Relaxed point defects in Sr2C3 (C2/m)

Each is one defect in a periodic cell, named by the atoms that it adds and removes. Nearby atoms may have rearranged, and its site needn't be the most stable one. Unless it was free, the lattice is the bulk crystal's, which may come from another functional.

One C vacancy (C35Sr24), loosely relaxed in r2SCAN+rVV10:
59
Lattice="-4.3437 -8.4286 -5.2815 4.3437 -8.4286 5.2815 -2.7977 0 10.6779" pbc="T T T"
Sr -2.213 -11.221 -1.484
Sr -2.214 -5.622 -1.488
Sr -5.063 -8.44 -1.206
C -2.144 -8.426 -1.066
C -2.838 -8.435 0.073
C -0.652 -11.289 1.122
C -0.668 -5.585 1.128
C -3.556 -8.439 1.207
Sr -0.64 -14.132 1.473
Sr -3.51 -11.253 1.494
Sr -0.625 -8.431 1.465
Sr -3.511 -5.619 1.506
Sr -0.631 -2.762 1.472
Sr 2.059 -8.41 3.733
Sr -0.719 -11.258 3.82
Sr -0.732 -5.596 3.826
Sr -3.557 -8.428 3.899
C 2.152 -11.251 4.12
C 2.136 -5.584 4.113
C -0.709 -14.038 4.177
C -3.581 -11.221 4.197
C -0.719 -8.433 4.163
C -3.603 -5.641 4.191
C -0.697 -2.822 4.183
C -6.724 -8.435 4.722
C -1.39 -14.046 5.328
C -4.264 -11.227 5.349
C 1.5 -11.23 5.283
C -1.375 -8.431 5.327
C -4.276 -5.637 5.35
C 1.49 -5.621 5.28
C -1.383 -2.814 5.329
C 3.905 -8.394 5.617
C 0.831 -5.653 6.446
C -2.07 -14.069 6.479
C -4.938 -11.24 6.502
C 0.845 -11.214 6.453
C -2.046 -8.431 6.481
C -4.948 -5.626 6.503
C -2.066 -2.789 6.48
Sr 0.866 -8.434 6.744
Sr -2.033 -11.241 6.792
Sr -2.042 -5.611 6.804
Sr -4.934 -8.436 6.863
Sr 0.746 -11.233 9.14
Sr 0.735 -5.617 9.143
Sr -2.161 -14.024 9.196
Sr -2.129 -8.423 9.168
Sr -2.146 -2.802 9.175
C 0.793 -8.421 9.443
C -2.099 -11.251 9.494
C -2.113 -5.586 9.5
C -2.779 -11.269 10.645
C 0.103 -8.421 10.589
C -2.79 -5.586 10.652
C -0.599 -8.426 11.727
Sr -0.566 -11.263 12.112
Sr -0.578 -5.599 12.115
Sr 2.204 -8.425 12.189

One C vacancy (C35Sr24, charge +2), relaxed in r2SCAN+rVV10:
59
Lattice="-4.3437 -8.4286 -5.2815 4.3437 -8.4286 5.2815 -2.7977 0 10.6779" pbc="T T T"
Sr -2.223 -11.245 -1.454
Sr -2.224 -5.604 -1.456
Sr -5.073 -8.421 -1.346
C -2.193 -8.424 -1.147
C -2.871 -8.429 0.003
C -0.679 -11.239 1.141
C -3.588 -8.434 1.132
C -0.683 -5.621 1.141
Sr -0.627 -13.956 1.462
Sr -3.533 -11.25 1.511
Sr -0.662 -8.429 1.455
Sr -3.527 -5.609 1.514
Sr -0.627 -2.902 1.465
Sr -3.561 -8.425 3.834
Sr 2.01 -8.427 3.787
Sr -0.73 -11.239 3.856
Sr -0.735 -5.604 3.856
C 2.185 -11.213 4.125
C 2.186 -5.635 4.128
C -0.716 -2.786 4.149
C -0.717 -14.052 4.15
C -3.635 -11.186 4.216
C -0.76 -8.422 4.167
C -3.634 -5.661 4.218
C -6.635 -8.429 4.497
C -1.384 -14.067 5.312
C 1.516 -11.186 5.279
C -1.41 -8.429 5.331
C 1.514 -5.67 5.28
C -1.386 -2.789 5.31
C -4.299 -11.201 5.378
C -4.301 -5.657 5.38
C 4.256 -8.42 5.501
C 0.85 -11.178 6.443
C 0.849 -5.688 6.445
C -2.056 -14.071 6.468
C -4.967 -11.228 6.534
C -2.046 -8.435 6.506
C -4.967 -5.638 6.537
C -2.056 -2.803 6.466
Sr -2.053 -11.249 6.808
Sr 0.688 -8.432 6.839
Sr -2.059 -5.618 6.809
Sr -4.783 -8.429 6.881
Sr 0.746 -11.246 9.14
Sr 0.748 -5.608 9.146
Sr -2.148 -13.97 9.174
Sr -2.132 -8.427 9.229
Sr -2.146 -2.885 9.167
C -2.107 -11.238 9.522
C 0.782 -8.424 9.53
C -2.108 -5.616 9.524
C -2.793 -11.236 10.669
C 0.087 -8.428 10.673
C -2.794 -5.621 10.671
C -0.592 -8.432 11.823
Sr -0.567 -11.247 12.113
Sr 2.275 -8.438 12.134
Sr -0.57 -5.616 12.111

One C vacancy (C35Sr24, charge -2), loosely relaxed in r2SCAN+rVV10:
59
Lattice="-4.3437 -8.4286 -5.2815 4.3437 -8.4286 5.2815 -2.7977 0 10.6779" pbc="T T T"
Sr -2.206 -11.193 -1.51
Sr -5.067 -8.429 -1.467
Sr -2.21 -5.654 -1.508
C -2.142 -8.422 -1.08
C -0.001 -11.231 -0.001
C -2.853 -8.428 0.049
C -0.68 -11.24 1.15
C -0.677 -5.634 1.15
C -3.55 -8.433 1.195
Sr -0.671 -14.102 1.473
Sr -3.518 -11.243 1.498
Sr -0.611 -8.439 1.524
Sr -3.52 -5.633 1.497
Sr -0.663 -2.771 1.474
Sr -0.741 -11.232 3.842
Sr -0.735 -5.623 3.849
Sr -3.602 -8.429 3.89
Sr 2.406 -8.423 4.058
C -0.69 -14.042 4.204
C -3.55 -11.258 4.205
C 2.128 -11.297 4.183
C -6.475 -8.427 4.205
C -0.716 -8.427 4.188
C -3.553 -5.594 4.202
C 2.129 -5.552 4.184
C -0.696 -2.819 4.203
C -1.396 -14.037 5.338
C -4.242 -11.291 5.348
C 1.445 -11.288 5.329
C -1.398 -8.429 5.338
C -4.241 -5.569 5.347
C 1.444 -5.569 5.328
C -1.401 -2.821 5.338
C -2.101 -14.04 6.474
C -4.927 -11.307 6.493
C 0.756 -11.264 6.474
C -2.08 -8.431 6.488
C 3.676 -8.434 6.473
C -4.924 -5.56 6.493
C 0.752 -5.601 6.471
C -2.107 -2.816 6.473
Sr -5.2 -8.434 6.614
Sr -2.072 -11.236 6.835
Sr 0.801 -8.427 6.791
Sr -2.058 -5.627 6.825
Sr -2.128 -14.083 9.202
Sr 0.718 -11.23 9.187
Sr -2.188 -8.425 9.151
Sr 0.723 -5.613 9.182
Sr -2.122 -2.754 9.206
C -2.119 -11.223 9.526
C 0.752 -8.425 9.48
C -2.117 -5.618 9.526
C 0.056 -8.429 10.626
C -2.795 -5.626 10.677
C -0.655 -8.435 11.755
Sr 2.27 -8.427 12.146
Sr -0.59 -11.206 12.177
Sr -0.585 -5.663 12.184

One C vacancy (C35Sr24, charge +1, atomic moments summing to 0.3 μB), relaxed in r2SCAN+rVV10:
59
Lattice="-4.3437 -8.4286 -5.2815 4.3437 -8.4286 5.2815 -2.7977 0 10.6779" pbc="T T T"
Sr -2.227 -11.249 -1.448
Sr -5.044 -8.432 -1.433
Sr -2.227 -5.605 -1.449
C -2.193 -8.426 -1.095
C -0.001 -11.258 0.003
C -2.89 -8.43 0.046
C -0.006 -5.601 0.005
C -0.681 -11.262 1.153
C -3.598 -8.434 1.182
C -0.689 -5.606 1.155
Sr -0.642 -14.021 1.481
Sr -3.539 -11.244 1.513
Sr -0.658 -8.43 1.469
Sr -3.533 -5.619 1.516
Sr -0.636 -2.849 1.483
Sr 2.062 -8.424 3.799
Sr -0.746 -11.248 3.863
Sr -3.565 -8.426 3.889
Sr -0.751 -5.6 3.863
C 2.159 -11.231 4.146
C 2.152 -5.615 4.147
C -0.731 -14.061 4.187
C -3.623 -11.197 4.219
C -0.747 -8.424 4.177
C -3.631 -5.654 4.22
C -0.728 -2.785 4.186
C -6.774 -8.436 4.9
C -1.403 -14.066 5.344
C 1.492 -11.214 5.302
C -1.403 -8.429 5.341
C 1.485 -5.641 5.303
C -1.403 -2.791 5.341
C -4.289 -11.218 5.381
C -4.295 -5.644 5.385
C 3.953 -8.426 5.847
C -2.078 -14.068 6.499
C -4.953 -11.247 6.538
C 0.825 -11.206 6.464
C -2.058 -8.435 6.505
C 0.818 -5.658 6.464
C -4.96 -5.625 6.542
C -2.076 -2.801 6.498
Sr -2.049 -11.255 6.821
Sr 0.754 -8.432 6.797
Sr -2.059 -5.61 6.827
Sr -4.854 -8.434 6.888
Sr -2.168 -14.023 9.208
Sr 0.733 -11.239 9.161
Sr -2.147 -8.425 9.211
Sr 0.728 -5.614 9.169
Sr -2.155 -2.827 9.194
C -2.117 -11.256 9.531
C 0.796 -8.424 9.501
C -2.124 -5.594 9.532
C 0.081 -8.428 10.633
C -0.615 -8.434 11.774
Sr -0.577 -11.253 12.133
Sr 2.254 -8.43 12.059
Sr -0.582 -5.614 12.133
